Relaxed crystal structures

Rh3SBr7 (P3m1), relaxed in r2SCAN+rVV10:
{"group": "P3m1", "cell": {"a": 7.21, "c": 5.887}, "sites": [["Rh", "3d", 0.1613, 0.8387, 0], ["S", "1a", 0, 0, 0.1906], ["Br", "1b", "1/3", "2/3", 0.7544], ["Br", "3d", 0.497, 0.503, 0.2336], ["Br", "3d", 0.8382, 0.1618, 0.7536]]}

Si2SBr2 (C2/m), relaxed in r2SCAN+rVV10:
{"group": "C2/m", "cell": {"a": 13.207, "b": 3.963, "c": 12.226, "beta": 117.42}, "sites": [["Si", "4i", 0.0731, 0, 0.1245], ["Si", "4i", 0.1445, 0.5, 0.2395], ["S", "4i", 0.1107, 0, 0.9706], ["Br", "4i", 0.3323, 0.5, 0.3046], ["Br", "4i", 0.1043, 0.5, 0.397]]}

SiBr2 (Cmcm), relaxed in r2SCAN+rVV10:
{"group": "Cmcm", "cell": {"a": 13.761, "b": 7.171, "c": 3.985}, "sites": [["Si", "4c", 0, 0.088, 0.25], ["Br", "8g", 0.1332, 0.2617, 0.25]]}

Hg2AlSBr2 (P-1), relaxed in r2SCAN+rVV10:
{"group": "P-1", "cell": {"a": 6.082, "b": 6.674, "c": 9.716, "alpha": 113.7, "beta": 110.99, "gamma": 89.4}, "sites": [["Hg", "2i", 0.8643, 0.872, 0.2569], ["Hg", "2i", 0.9447, 0.6242, 0.4193], ["Al", "2i", 0.2007, 0.1725, 0.1358], ["S", "2i", 0.8103, 0.1139, 0.0954], ["Br", "2i", 0.4374, 0.151, 0.3749], ["Br", "2i", 0.3154, 0.5091, 0.1481]]}

Hg3Al2S2Br4 (P-1), relaxed in r2SCAN+rVV10:
{"group": "P-1", "cell": {"a": 6.664, "b": 6.604, "c": 7.905, "alpha": 100.13, "beta": 101.04, "gamma": 111.43}, "sites": [["Hg", "2i", 0.8929, 0.7587, 0.3184], ["Hg", "1g", 0, 0.5, 0.5], ["Al", "2i", 0.1959, 0.1952, 0.1292], ["S", "2i", 0.8332, 0.0261, 0.1377], ["Br", "2i", 0.4297, 0.1727, 0.3728], ["Br", "2i", 0.2991, 0.567, 0.1253]]}

Hg2SiSBr3 (P-1), relaxed in r2SCAN+rVV10:
{"group": "P-1", "cell": {"a": 6.456, "b": 7.103, "c": 9.774, "alpha": 68.14, "beta": 90.4, "gamma": 98.72}, "sites": [["Hg", "2i", 0.0739, 0.0248, 0.8677], ["Hg", "2i", 0.221, 0.0978, 0.5979], ["S", "2i", 0.3521, 0.2014, 0.3278], ["Si", "2i", 0.2554, 0.4831, 0.2545], ["Br", "2i", 0.273, 0.6379, 0.4171], ["Br", "2i", 0.4419, 0.7123, 0.0547], ["Br", "2i", 0.9195, 0.4628, 0.197]]}

Hg2AlSBr2 (C2/m), relaxed in r2SCAN+rVV10:
{"group": "C2/m", "cell": {"a": 13.203, "b": 11.678, "c": 4.455, "beta": 86.89}, "sites": [["Hg", "4i", 0.2484, 0, 0.059], ["Hg", "4i", 0.4164, 0, 0.3527], ["Al", "4g", 0, 0.1308, 0], ["S", "4i", 0.0945, 0, 0.7286], ["Br", "8j", 0.1162, 0.2473, 0.2272]]}

Hg3Ga2S2Br4 (P-1), relaxed in r2SCAN+rVV10:
{"group": "P-1", "cell": {"a": 6.628, "b": 6.565, "c": 7.922, "alpha": 100.24, "beta": 100.93, "gamma": 110.9}, "sites": [["Hg", "2i", 0.8927, 0.7619, 0.3201], ["Hg", "1g", 0, 0.5, 0.5], ["Ga", "2i", 0.1981, 0.1999, 0.1302], ["S", "2i", 0.8306, 0.0281, 0.138], ["Br", "2i", 0.4337, 0.177, 0.3779], ["Br", "2i", 0.3028, 0.5771, 0.1243]]}

Hg3Ga2S2Br4 (C2/m), relaxed in r2SCAN+rVV10:
{"group": "C2/m", "cell": {"a": 10.403, "b": 11.161, "c": 5.311, "beta": 93.23}, "sites": [["Hg", "4i", 0.316, 0, 0.1383], ["Hg", "2d", 0, 0.5, 0.5], ["Ga", "4g", 0, 0.1348, 0], ["S", "4i", 0.1276, 0, 0.8017], ["Br", "8j", 0.1312, 0.2559, 0.2635]]}

Hg3Ga2S2Br4 (Pnnm), relaxed in r2SCAN+rVV10:
{"group": "Pnnm", "cell": {"a": 9.725, "b": 5.581, "c": 11.409}, "sites": [["Hg", "4g", 0.3265, 0.1397, 0], ["Hg", "2b", 0, 0, 0.5], ["Ga", "4e", 0, 0, 0.1321], ["S", "4g", 0.1427, 0.8109, 0], ["Br", "8h", 0.1301, 0.261, 0.2463]]}
